Relaxed structures from a DFT study of W on Ga's site in InGaZnO4 (P2/m)

They can include metastable forms and reference structures, such as a clean host or a free molecule. Learned potentials proposed many of the starting structures, and made any amorphous part.

A periodic cell (Ga23In24O96WZn24, charge +3), relaxed in HSE06:
168
Lattice="-9.4983 3.2922 -8.6329 -2.0037 -9.8765 8.6329 -7.7547 6.5843 8.6329" pbc="T T T"
O -11.449 4.954 -5.441
O -8.602 3.302 -5.322
In -7.615 1.663 -4.322
In -10.495 3.322 -4.323
In -10.455 0.067 -4.174
O -6.659 0.003 -3.323
O -12.391 3.28 -3.323
O -9.555 -1.644 -3.198
O -9.529 1.699 -3.17
Zn -12.448 0.001 -1.303
Zn -6.684 -0.003 -1.332
Zn -12.447 3.298 -1.336
Zn -6.688 3.299 -1.326
Zn -12.443 6.588 -1.311
Ga -9.548 -1.652 -1.222
Ga -3.8 1.643 -1.247
Ga -9.546 1.666 -1.219
Ga -9.551 4.956 -1.24
Ga -15.31 8.227 -1.241
O -10.457 -3.303 -1.112
O -10.458 0.007 -1.088
O -4.695 -0.021 -1.056
O -10.469 3.31 -1.027
O -7.7 -1.654 -0.946
O -7.699 1.647 -0.924
O -13.473 1.652 -0.941
O -13.485 4.938 -0.926
O -9.551 -4.92 0.914
O -9.553 -1.657 0.891
O -3.811 -1.636 0.946
O -9.542 1.639 0.916
O -3.785 1.646 0.919
O -9.537 4.951 0.924
O -15.292 8.25 0.939
O -12.536 -3.278 1.008
O -6.806 -3.284 1.039
O -12.543 -0.013 1.015
O -6.788 -0.009 1.027
O -1.037 0.039 1.048
O -12.549 3.288 1.04
O -6.78 3.287 1.04
O -15.288 4.932 0.956
O -12.544 6.586 1.027
Ga -13.451 -1.649 1.25
Ga -7.715 -1.636 1.228
Ga -13.441 1.636 1.216
Ga -7.689 1.643 1.197
Ga -13.434 4.937 1.225
Zn -10.559 -6.563 1.331
Ga -7.714 -4.929 1.253
Zn -10.572 -3.288 1.345
Ga -1.997 -1.527 1.267
Zn -10.566 -0.007 1.279
Zn -4.829 0.035 1.319
Zn -10.564 3.299 1.265
Zn -4.902 -3.18 1.374
Zn -16.185 6.6 1.363
O -7.712 -4.925 3.192
O -13.454 -1.661 3.188
O -1.93 -1.676 3.177
O -7.711 -1.641 3.176
O -13.456 1.639 3.167
O -7.683 1.641 3.151
O -7.7 4.933 3.186
O -13.458 4.955 3.18
O -13.45 8.229 3.186
O -10.621 -3.286 3.319
O -4.851 -3.31 3.338
O -10.61 -0.016 3.262
O -4.844 -0.003 3.307
O -16.385 3.282 3.328
O -10.606 3.312 3.259
O -4.84 3.288 3.312
O -16.395 6.585 3.315
O -10.611 6.596 3.315
In -12.507 -0.017 4.248
In -9.614 1.649 4.17
In -12.508 3.307 4.234
In -6.777 -6.585 4.32
In -9.637 -4.926 4.333
In -12.505 -3.284 4.348
In -6.786 -3.278 4.328
In -15.376 -1.659 4.342
In -9.638 -1.641 4.287
In -3.882 -1.642 4.322
In -6.749 0.002 4.281
In -15.355 1.623 4.328
In -3.874 1.646 4.32
In -6.744 3.282 4.278
In -15.372 4.937 4.319
In -9.63 4.941 4.276
In -12.503 6.586 4.335
In -3.975 -4.935 4.468
O -8.662 -6.574 5.321
O -2.888 -6.562 5.304
O -14.403 -3.299 5.338
O -8.678 -3.258 5.335
O -2.889 -3.31 5.304
O -14.362 -0.01 5.335
O -8.673 0.034 5.274
O -11.527 1.648 5.344
O -14.378 3.284 5.312
O -8.671 3.263 5.271
O -5.805 -8.224 5.436
O -5.821 -1.633 5.443
O -5.828 1.639 5.446
O -11.559 -4.923 5.452
O -5.87 -4.929 5.465
O -11.54 -1.601 5.466
O -17.27 1.585 5.471
O -11.539 4.901 5.452
Zn -8.677 -0.031 7.189
Ga -11.579 1.649 7.177
Zn -8.675 3.322 7.186
Zn -2.945 -6.588 7.337
Zn -8.698 -3.287 7.317
Zn -14.444 0.002 7.315
Zn -14.443 3.283 7.3
Zn -8.693 6.584 7.307
Ga -5.828 -4.941 7.425
Ga -5.819 -1.651 7.386
Ga -11.546 -1.621 7.394
Ga -17.299 1.629 7.43
Ga -5.822 1.642 7.373
Ga -11.546 4.921 7.382
O -6.72 -6.595 7.594
O -3.975 -4.938 7.643
O -12.454 -3.259 7.597
O -6.731 -3.286 7.601
O -18.226 -0.012 7.607
O -6.758 0.002 7.648
O -3.961 -8.24 7.683
O -9.712 -4.928 7.707
O -15.472 -1.64 7.713
O -12.419 0.067 7.685
O -15.451 1.644 7.72
O -12.422 3.233 7.669
O -6.757 3.282 7.656
O -9.695 -1.591 7.801
O -9.771 1.646 7.824
O -9.692 4.889 7.788
O -5.785 -4.946 9.547
O -5.79 -1.673 9.563
O -11.563 -1.649 9.597
O -8.781 -3.321 9.692
O -14.559 0.005 9.682
O -8.837 0.065 9.759
O -11.473 1.655 9.829
O -8.84 3.23 9.752
Ga -3.958 -8.197 9.886
Ga -9.703 -4.967 9.866
Ga -9.747 -1.76 9.912
Ga -15.456 -1.647 9.876
W -9.704 1.648 9.937
Zn -6.811 -6.59 9.954
Zn -12.585 -3.317 9.96
Zn -6.802 -3.315 9.977
Zn -12.65 -0.097 10.006
Zn -6.68 -0.027 10.006
O -9.679 -1.621 11.826
O -9.644 1.648 11.76
O -6.845 -3.307 11.963
O -12.598 0.031 11.968
In -8.748 -3.324 12.957
In -11.636 -1.648 12.963
In -8.706 -0.071 13.108
O -10.655 -3.303 13.95
O -7.821 -4.972 14.089

A periodic cell (Ga23In24O96WZn24, charge +2, net moment 1 μB), relaxed in HSE06:
168
Lattice="-9.4983 3.2922 -8.6329 -2.0037 -9.8765 8.6329 -7.7547 6.5843 8.6329" pbc="T T T"
O -11.45 4.929 -5.445
O -8.611 3.29 -5.322
In -10.498 0.021 -4.309
In -7.627 1.652 -4.308
In -10.501 3.297 -4.301
O -6.651 0.007 -3.314
O -12.399 3.29 -3.299
O -9.539 -1.619 -3.176
O -9.553 1.657 -3.185
Zn -12.451 0.006 -1.324
Zn -6.687 0.004 -1.328
Zn -12.445 3.294 -1.315
Zn -6.694 3.295 -1.322
Zn -12.441 6.584 -1.321
Ga -9.549 -1.635 -1.228
Ga -3.812 1.644 -1.231
Ga -9.552 1.657 -1.243
Ga -9.543 4.95 -1.247
Ga -15.298 8.221 -1.217
O -10.46 -3.289 -1.064
O -10.468 0.011 -1.033
O -4.712 -0.006 -1.046
O -10.455 3.312 -1.04
O -7.703 -1.647 -0.926
O -13.487 1.649 -0.923
O -7.709 1.651 -0.929
O -13.466 4.943 -0.923
O -9.542 -4.947 0.907
O -9.542 -1.65 0.92
O -3.789 -1.646 0.923
O -3.788 1.64 0.922
O -9.54 1.654 0.926
O -9.556 4.933 0.949
O -15.287 4.96 0.935
O -15.293 8.24 0.919
O -12.542 -3.299 1.027
O -6.786 -3.299 1.032
O -12.551 -0.002 1.036
O -6.781 -0.006 1.039
O -1.035 0.009 1.025
O -12.546 3.293 1.031
O -12.539 6.59 1.043
O -6.781 3.264 1.051
Ga -7.701 -4.937 1.229
Ga -13.443 -1.655 1.229
Ga -7.692 -1.651 1.206
Ga -13.444 1.646 1.233
Ga -7.7 1.62 1.235
Ga -13.444 4.943 1.244
Zn -10.566 -6.583 1.33
Zn -10.563 -3.299 1.286
Zn -4.824 -3.268 1.322
Ga -1.955 -1.617 1.253
Zn -10.566 0.004 1.279
Zn -4.807 -0.004 1.321
Zn -10.58 3.276 1.323
Zn -16.31 6.603 1.333
O -7.703 -4.94 3.176
O -7.689 -1.65 3.157
O -13.455 -1.65 3.177
O -1.952 -1.636 3.195
O -7.701 1.641 3.185
O -13.458 1.656 3.183
O -13.451 4.939 3.187
O -7.692 4.936 3.206
O -13.456 8.238 3.19
O -10.611 -3.306 3.273
O -4.845 -3.29 3.311
O -10.612 0.011 3.271
O -4.844 -0.004 3.313
O -16.383 3.293 3.312
O -10.611 3.299 3.311
O -4.851 3.282 3.329
O -16.359 6.589 3.314
O -10.595 6.597 3.319
In -9.622 -1.646 4.203
In -6.766 -6.578 4.323
In -9.633 -4.941 4.282
In -3.882 -4.932 4.33
In -12.506 -3.305 4.272
In -6.75 -3.292 4.281
In -15.368 -1.661 4.327
In -3.876 -1.644 4.324
In -12.508 0.009 4.266
In -6.747 -0.008 4.282
In -15.376 1.645 4.319
In -9.632 1.648 4.279
In -3.875 1.638 4.332
In -12.504 3.294 4.326
In -6.75 3.269 4.335
In -15.373 4.95 4.314
In -9.633 4.934 4.332
In -12.512 6.586 4.317
O -8.666 -6.562 5.326
O -2.896 -6.591 5.318
O -14.378 -3.299 5.328
O -8.666 -3.271 5.272
O -2.901 -3.293 5.323
O -14.389 -0.006 5.314
O -8.666 -0.023 5.272
O -14.41 3.294 5.312
O -8.659 3.274 5.324
O -5.827 -8.225 5.448
O -5.82 -4.925 5.444
O -5.83 -1.65 5.448
O -11.53 -1.647 5.385
O -17.301 1.646 5.447
O -11.544 1.622 5.444
O -11.557 4.941 5.437
O -11.541 -4.913 5.453
O -5.816 1.618 5.455
Zn -8.679 -3.326 7.195
Zn -8.678 0.031 7.195
Zn -2.949 -6.585 7.323
Ga -11.572 -1.645 7.253
Zn -14.443 -0.006 7.303
Zn -14.439 3.289 7.303
Zn -8.697 3.291 7.312
Zn -8.697 6.582 7.327
Ga -5.816 -4.946 7.386
Ga -5.825 -1.649 7.379
Ga -17.301 1.641 7.408
Ga -11.547 1.637 7.38
Ga -5.81 1.647 7.393
Ga -11.555 4.937 7.385
O -6.725 -6.584 7.591
O -12.438 -3.258 7.643
O -6.752 -3.294 7.642
O -18.215 -0.006 7.558
O -12.439 -0.032 7.632
O -6.752 -0.004 7.648
O -12.453 3.279 7.578
O -6.722 3.285 7.599
O -3.97 -8.23 7.682
O -3.975 -4.935 7.697
O -15.455 -1.648 7.71
O -15.454 1.64 7.697
O -9.713 4.932 7.691
O -9.699 -4.9 7.767
O -9.727 -1.648 7.775
O -9.698 1.607 7.763
O -5.791 -4.965 9.565
O -5.801 -1.65 9.584
O -11.563 1.656 9.574
O -11.482 -1.64 9.673
O -14.543 -0.001 9.67
O -8.792 3.326 9.68
O -8.832 -3.302 9.778
O -8.834 0.01 9.773
Ga -3.955 -8.231 9.875
Ga -9.745 -5.043 9.919
Ga -15.458 -1.641 9.881
W -9.632 -1.645 9.886
Ga -9.749 1.752 9.913
Zn -6.807 -6.607 9.975
Zn -12.603 -3.336 9.978
Zn -6.714 -3.323 9.988
Zn -6.715 0.024 9.983
Zn -12.608 0.052 9.98
O -9.681 -1.646 11.82
O -9.698 1.644 11.831
O -6.879 -3.298 11.953
O -12.603 -0.003 11.956
In -11.672 -1.644 13.012
In -8.732 0.036 13.044
In -8.73 -3.331 13.051
O -10.651 -3.284 13.95
O -7.789 -4.971 14.095

A periodic cell (Ga23In24O96WZn24, charge +1, net moment 2 μB), relaxed in HSE06:
168
Lattice="-9.4983 3.2922 -8.6329 -2.0037 -9.8765 8.6329 -7.7547 6.5843 8.6329" pbc="T T T"
O -11.454 4.931 -5.452
O -8.606 3.288 -5.325
In -10.5 0.011 -4.308
In -7.625 1.648 -4.314
In -10.502 3.293 -4.313
O -6.648 0.004 -3.312
O -12.4 3.293 -3.309
O -9.545 -1.632 -3.178
O -9.553 1.653 -3.188
Zn -12.448 0.007 -1.323
Zn -6.689 0.001 -1.325
Zn -12.445 3.295 -1.323
Zn -6.694 3.291 -1.327
Ga -9.548 4.944 -1.259
Zn -12.447 6.581 -1.331
Ga -9.55 -1.64 -1.233
Ga -3.809 1.644 -1.235
Ga -9.552 1.654 -1.245
Ga -15.301 8.224 -1.228
O -10.46 -3.29 -1.043
O -10.466 0.007 -1.036
O -4.712 -0.005 -1.044
O -10.46 3.305 -1.043
O -7.705 -1.648 -0.927
O -7.71 1.647 -0.933
O -13.478 1.651 -0.925
O -13.466 4.94 -0.93
O -9.542 -4.944 0.92
O -9.54 -1.645 0.925
O -3.792 -1.647 0.929
O -3.794 1.643 0.924
O -9.541 1.654 0.924
O -15.29 4.949 0.932
O -9.543 4.94 0.94
O -15.291 8.231 0.927
O -12.544 -3.294 1.033
O -6.785 -3.296 1.039
O -12.549 0.003 1.039
O -6.786 -0.004 1.038
O -1.038 0.005 1.033
O -12.543 3.295 1.035
O -6.785 3.27 1.045
O -12.545 6.584 1.043
Ga -7.701 -4.936 1.236
Ga -13.451 -1.648 1.227
Ga -7.694 -1.649 1.221
Ga -1.954 -1.63 1.249
Ga -13.452 1.65 1.233
Ga -7.701 1.629 1.24
Ga -13.45 4.938 1.246
Zn -10.563 -6.586 1.323
Zn -10.562 -3.294 1.295
Zn -4.814 -3.283 1.323
Zn -10.565 0.006 1.291
Zn -4.81 -0.003 1.322
Zn -10.569 3.287 1.32
Zn -16.309 6.592 1.332
O -7.699 -4.941 3.182
O -13.459 -1.647 3.173
O -7.693 -1.649 3.17
O -1.952 -1.641 3.192
O -7.702 1.641 3.187
O -13.459 1.656 3.181
O -13.45 4.941 3.19
O -7.701 4.93 3.207
O -13.45 8.232 3.191
O -10.607 -3.302 3.282
O -4.848 -3.294 3.312
O -10.607 0.008 3.281
O -4.85 -0.002 3.311
O -16.361 3.294 3.324
O -10.607 3.298 3.308
O -4.855 3.288 3.32
O -16.357 6.585 3.316
O -10.594 6.595 3.321
In -9.624 -1.647 4.241
In -6.756 -6.583 4.321
In -9.631 -4.941 4.293
In -3.879 -4.934 4.33
In -12.51 -3.302 4.271
In -6.751 -3.293 4.298
In -15.375 -1.652 4.322
In -3.877 -1.645 4.318
In -12.51 0.009 4.269
In -6.751 -0.004 4.299
In -15.377 1.647 4.327
In -9.631 1.647 4.293
In -3.879 1.642 4.321
In -12.504 3.294 4.318
In -6.753 3.28 4.328
In -15.375 4.943 4.321
In -9.63 4.934 4.33
In -12.504 6.585 4.32
O -8.659 -6.574 5.318
O -2.904 -6.576 5.338
O -14.39 -3.296 5.317
O -8.663 -3.28 5.289
O -2.902 -3.286 5.326
O -14.389 -0.005 5.316
O -8.664 -0.017 5.291
O -14.4 3.294 5.322
O -8.657 3.277 5.324
O -5.813 -8.229 5.449
O -11.551 -4.924 5.435
O -5.814 -4.932 5.443
O -11.553 -1.647 5.382
O -5.817 -1.648 5.441
O -11.552 1.632 5.434
O -5.811 1.632 5.446
O -11.557 4.937 5.441
O -17.292 1.646 5.463
Zn -8.69 -3.316 7.242
Zn -8.689 0.022 7.244
Zn -2.948 -6.581 7.327
Ga -11.59 -1.646 7.266
Zn -14.447 -0.002 7.302
Zn -14.439 3.289 7.309
Zn -8.697 3.291 7.31
Zn -8.696 6.58 7.33
Ga -5.815 -4.94 7.387
Ga -5.819 -1.646 7.38
Ga -17.301 1.643 7.406
Ga -11.551 1.641 7.373
Ga -5.81 1.645 7.388
Ga -11.555 4.936 7.388
O -6.722 -6.584 7.588
O -12.457 -3.278 7.604
O -6.736 -3.291 7.606
O -18.214 -0.005 7.584
O -12.455 -0.014 7.602
O -6.735 -0.001 7.609
O -12.457 3.282 7.588
O -6.719 3.288 7.595
O -3.968 -8.23 7.698
O -9.712 -4.926 7.723
O -3.973 -4.931 7.704
O -15.459 -1.648 7.707
O -9.747 -1.648 7.71
O -15.455 1.643 7.709
O -9.711 1.631 7.725
O -9.716 4.932 7.703
O -5.797 -4.953 9.559
O -11.564 -1.644 9.602
O -5.804 -1.647 9.572
O -11.548 1.645 9.573
O -8.78 -3.344 9.726
O -14.548 -0.001 9.676
O -8.78 0.049 9.721
O -8.79 3.314 9.68
W -9.698 -1.647 9.849
Ga -3.957 -8.231 9.868
Ga -9.719 -5.005 9.907
Ga -15.457 -1.645 9.881
Ga -9.719 1.711 9.906
Zn -6.812 -6.596 9.966
Zn -12.604 -3.337 9.977
Zn -6.758 -3.312 9.982
Zn -12.605 0.047 9.979
Zn -6.759 0.017 9.981
O -9.704 1.652 11.838
O -9.672 -1.647 11.887
O -6.861 -3.294 11.958
O -12.599 -0.007 11.956
In -8.744 -3.31 13.011
In -11.641 -1.646 13.003
In -8.744 0.016 13.008
O -10.658 -3.3 13.97
O -7.799 -4.955 14.088

A periodic cell (Ga23In24O96WZn24, charge +3), relaxed in DD-r2SCAN (24.7% exact exchange):
168
Lattice="-9.4467 3.2725 -8.5453 -1.9887 -9.8174 8.5453 -7.7065 6.545 8.5453" pbc="T T T"
O -11.384 4.925 -5.38
O -8.554 3.283 -5.264
In -7.573 1.653 -4.271
In -10.436 3.302 -4.271
In -10.397 0.066 -4.119
O -6.622 0.003 -3.277
O -12.321 3.261 -3.277
O -9.499 -1.634 -3.151
O -9.475 1.691 -3.126
Zn -12.375 0.002 -1.273
Zn -6.643 -0.003 -1.302
Zn -12.375 3.28 -1.305
Zn -6.648 3.279 -1.297
Zn -12.37 6.548 -1.28
Ga -9.493 -1.642 -1.196
Ga -3.781 1.633 -1.219
Ga -9.492 1.658 -1.194
Ga -9.498 4.927 -1.213
Ga -15.224 8.177 -1.213
O -10.396 -3.284 -1.089
O -10.396 0.008 -1.064
O -4.667 -0.023 -1.033
O -10.409 3.291 -1.004
O -7.656 -1.645 -0.928
O -13.398 1.643 -0.924
O -7.656 1.636 -0.907
O -13.41 4.909 -0.909
O -9.494 -4.89 0.914
O -9.496 -1.648 0.891
O -3.785 -1.629 0.947
O -9.484 1.631 0.919
O -3.761 1.635 0.919
O -9.48 4.923 0.925
O -15.202 8.2 0.938
O -12.463 -3.259 1.002
O -6.766 -3.266 1.033
O -12.472 -0.013 1.009
O -6.747 -0.011 1.021
O -1.03 0.038 1.044
O -12.479 3.269 1.035
O -6.74 3.268 1.034
O -15.201 4.902 0.955
O -12.471 6.547 1.021
Ga -7.667 -4.9 1.243
Ga -13.372 -1.64 1.238
Ga -7.667 -1.627 1.218
Ga -13.362 1.626 1.206
Ga -7.641 1.632 1.188
Ga -13.357 4.909 1.217
Zn -10.498 -6.524 1.318
Zn -10.511 -3.269 1.33
Ga -1.98 -1.52 1.259
Zn -10.506 -0.007 1.262
Zn -4.8 0.032 1.306
Zn -10.505 3.281 1.251
Zn -16.099 6.562 1.347
Zn -4.872 -3.167 1.359
O -7.664 -1.632 3.148
O -13.379 1.629 3.139
O -7.634 1.631 3.122
O -7.666 -4.896 3.166
O -13.375 -1.653 3.16
O -1.916 -1.668 3.153
O -10.548 -0.018 3.23
O -10.545 3.294 3.227
O -13.38 4.927 3.153
O -7.654 4.904 3.158
O -13.37 8.179 3.16
O -10.559 -3.268 3.29
O -4.82 -3.292 3.309
O -4.813 -0.004 3.279
O -16.291 3.263 3.301
O -4.81 3.268 3.284
O -16.302 6.545 3.287
O -10.55 6.557 3.286
In -9.557 1.639 4.127
In -9.581 -1.631 4.249
In -12.433 -0.017 4.21
In -6.709 0.001 4.245
In -12.434 3.288 4.196
In -6.704 3.261 4.243
In -9.572 4.912 4.239
In -6.735 -6.546 4.284
In -9.579 -4.897 4.298
In -12.432 -3.264 4.312
In -6.744 -3.259 4.292
In -15.285 -1.649 4.308
In -3.859 -1.632 4.29
In -15.265 1.613 4.294
In -3.851 1.636 4.286
In -15.282 4.908 4.284
In -12.429 6.546 4.301
In -3.948 -4.906 4.435
O -8.622 0.036 5.228
O -8.62 3.241 5.226
O -8.61 -6.535 5.279
O -2.871 -6.526 5.267
O -14.317 -3.279 5.297
O -2.871 -3.288 5.267
O -8.627 -3.237 5.292
O -14.275 -0.01 5.293
O -11.457 1.638 5.297
O -14.291 3.264 5.27
O -5.77 -8.175 5.393
O -11.491 -4.894 5.409
O -5.837 -4.9 5.421
O -11.472 -1.589 5.423
O -5.788 -1.622 5.4
O -17.167 1.572 5.427
O -5.795 1.629 5.404
O -11.471 4.87 5.409
Zn -8.624 -0.03 7.128
Ga -11.511 1.638 7.115
Zn -8.621 3.301 7.125
Zn -14.353 3.264 7.243
Zn -8.639 6.543 7.25
Zn -2.924 -6.55 7.279
Zn -8.644 -3.266 7.259
Ga -11.478 -1.611 7.335
Ga -5.786 -1.642 7.327
Zn -14.355 0.001 7.258
Ga -5.789 1.631 7.316
Ga -11.477 4.89 7.323
Ga -5.795 -4.912 7.363
Ga -17.197 1.618 7.367
O -6.679 -6.557 7.529
O -6.69 -3.267 7.536
O -12.379 -3.238 7.532
O -18.118 -0.013 7.542
O -3.936 -8.192 7.614
O -9.654 -4.898 7.636
O -3.952 -4.909 7.573
O -15.381 -1.63 7.641
O -6.72 0.002 7.585
O -12.343 0.068 7.622
O -15.359 1.633 7.648
O -12.345 3.211 7.607
O -6.718 3.262 7.592
O -9.637 -1.58 7.73
O -9.633 4.857 7.717
O -9.712 1.635 7.752
O -5.747 -4.917 9.46
O -5.753 -1.664 9.474
O -11.488 -1.637 9.511
O -8.726 -3.301 9.599
O -14.472 0.005 9.589
O -8.778 0.061 9.669
O -11.406 1.645 9.741
O -8.781 3.213 9.661
Ga -3.929 -8.148 9.787
Ga -9.64 -4.936 9.769
Ga -9.682 -1.748 9.816
Ga -15.361 -1.638 9.78
W -9.643 1.638 9.846
Zn -6.769 -6.551 9.855
Zn -12.51 -3.295 9.859
Zn -6.76 -3.297 9.877
Zn -12.573 -0.091 9.903
Zn -6.647 -0.029 9.903
O -9.617 -1.61 11.715
O -9.584 1.637 11.664
O -6.801 -3.288 11.848
O -12.519 0.032 11.852
In -8.692 -3.305 12.835
In -11.564 -1.638 12.841
In -8.651 -0.07 12.988
O -10.589 -3.285 13.821
O -7.772 -4.945 13.959

A periodic cell (Ga23In24O96WZn24, charge +2, net moment 1 μB), relaxed in DD-r2SCAN (24.7% exact exchange):
168
Lattice="-9.4467 3.2725 -8.5453 -1.9887 -9.8174 8.5453 -7.7065 6.545 8.5453" pbc="T T T"
O -11.387 4.899 -5.387
O -8.564 3.27 -5.265
In -10.44 0.021 -4.259
In -7.585 1.643 -4.257
In -10.443 3.278 -4.25
O -6.614 0.007 -3.27
O -12.329 3.27 -3.255
O -9.485 -1.606 -3.133
O -9.5 1.648 -3.142
Zn -12.379 0.007 -1.295
Zn -6.648 0.004 -1.3
Zn -12.373 3.274 -1.286
Zn -6.655 3.275 -1.294
Zn -12.366 6.545 -1.293
Ga -9.496 -1.624 -1.203
Ga -9.499 1.648 -1.218
Ga -3.794 1.634 -1.205
Ga -9.491 4.921 -1.221
Ga -15.212 8.171 -1.192
O -10.399 -3.269 -1.043
O -10.409 0.012 -1.011
O -4.686 -0.006 -1.024
O -10.396 3.293 -1.019
O -7.661 -1.637 -0.911
O -13.413 1.64 -0.908
O -7.667 1.642 -0.914
O -13.39 4.914 -0.909
O -9.485 -4.918 0.906
O -9.485 -1.638 0.92
O -3.765 -1.637 0.921
O -9.484 1.646 0.925
O -3.765 1.63 0.921
O -15.196 4.931 0.933
O -9.498 4.906 0.948
O -15.203 8.191 0.918
O -12.47 -3.278 1.019
O -6.747 -3.28 1.024
O -12.481 0 1.029
O -6.742 -0.005 1.031
O -1.029 0.01 1.017
O -6.742 3.244 1.043
O -12.475 3.274 1.023
O -12.466 6.551 1.036
Ga -7.653 -4.908 1.217
Ga -13.365 -1.644 1.216
Ga -7.645 -1.641 1.194
Ga -1.941 -1.608 1.241
Ga -13.368 1.638 1.222
Ga -7.654 1.611 1.223
Ga -13.364 4.915 1.233
Zn -10.506 -6.544 1.314
Zn -10.503 -3.279 1.269
Zn -4.797 -3.25 1.307
Zn -10.508 0.006 1.263
Zn -4.781 -0.004 1.307
Zn -10.521 3.259 1.308
Zn -16.217 6.564 1.318
O -7.656 -4.911 3.147
O -13.377 -1.639 3.148
O -7.642 -1.64 3.127
O -10.55 -3.287 3.24
O -1.94 -1.625 3.166
O -10.551 0.014 3.238
O -13.381 1.648 3.154
O -7.654 1.633 3.156
O -13.371 4.91 3.159
O -7.646 4.908 3.18
O -13.376 8.189 3.162
O -4.815 -3.271 3.281
O -4.815 -0.004 3.282
O -16.289 3.273 3.284
O -10.55 3.282 3.28
O -4.822 3.263 3.299
O -16.263 6.55 3.284
O -10.531 6.56 3.289
In -9.576 -4.911 4.242
In -12.432 -3.284 4.233
In -6.709 -3.272 4.243
In -9.566 -1.636 4.16
In -12.434 0.01 4.228
In -6.707 -0.008 4.244
In -9.576 1.639 4.239
In -6.726 -6.539 4.285
In -3.859 -4.903 4.295
In -15.278 -1.65 4.29
In -3.853 -1.634 4.288
In -15.287 1.636 4.283
In -3.851 1.629 4.296
In -6.71 3.25 4.298
In -12.431 3.274 4.29
In -15.283 4.92 4.277
In -9.577 4.905 4.295
In -12.438 6.547 4.279
O -8.615 -3.251 5.224
O -8.616 -0.024 5.225
O -8.615 -6.521 5.282
O -2.879 -6.549 5.278
O -14.291 -3.279 5.285
O -2.882 -3.272 5.28
O -11.462 -1.636 5.336
O -14.303 -0.005 5.271
O -14.325 3.275 5.27
O -8.608 3.254 5.28
O -5.794 -8.176 5.404
O -11.473 -4.882 5.407
O -5.786 -4.894 5.399
O -5.797 -1.64 5.403
O -17.198 1.637 5.404
O -11.476 1.612 5.399
O -5.782 1.607 5.409
O -11.489 4.912 5.392
Zn -8.626 -3.307 7.133
Zn -8.625 0.032 7.134
Ga -11.503 -1.635 7.189
Zn -14.353 -0.007 7.244
Zn -14.351 3.27 7.244
Zn -2.929 -6.544 7.266
Ga -5.783 -4.916 7.325
Ga -5.793 -1.639 7.318
Ga -17.199 1.632 7.346
Ga -11.479 1.627 7.319
Ga -5.776 1.637 7.331
Zn -8.643 3.271 7.252
Ga -11.487 4.908 7.324
Zn -8.642 6.543 7.269
O -6.685 -6.544 7.525
O -18.105 -0.006 7.491
O -12.378 3.259 7.512
O -6.681 3.266 7.532
O -3.946 -8.181 7.609
O -3.951 -4.904 7.625
O -6.713 -3.274 7.575
O -12.361 -3.236 7.576
O -15.364 -1.639 7.637
O -12.362 -0.033 7.565
O -6.712 -0.003 7.58
O -15.362 1.63 7.625
O -9.656 4.902 7.62
O -9.642 -4.87 7.694
O -9.669 -1.638 7.694
O -9.641 1.598 7.69
O -5.754 -4.936 9.475
O -5.766 -1.64 9.495
O -11.49 1.644 9.485
O -11.412 -1.629 9.583
O -14.455 -0.001 9.575
O -8.738 3.306 9.586
O -8.772 -3.288 9.681
O -8.774 0.016 9.676
Ga -3.927 -8.182 9.775
Ga -9.682 -5.012 9.819
Ga -15.363 -1.631 9.782
W -9.567 -1.636 9.791
Ga -9.685 1.741 9.813
Zn -6.766 -6.568 9.873
Zn -12.527 -3.311 9.875
Zn -6.678 -3.305 9.885
Zn -12.531 0.049 9.878
Zn -6.68 0.026 9.88
O -9.617 -1.636 11.719
O -9.637 1.633 11.717
O -6.837 -3.278 11.837
O -12.524 -0.005 11.839
In -8.675 -3.311 12.932
In -11.6 -1.634 12.894
In -8.677 0.037 12.924
O -10.585 -3.266 13.823
O -7.738 -4.944 13.963
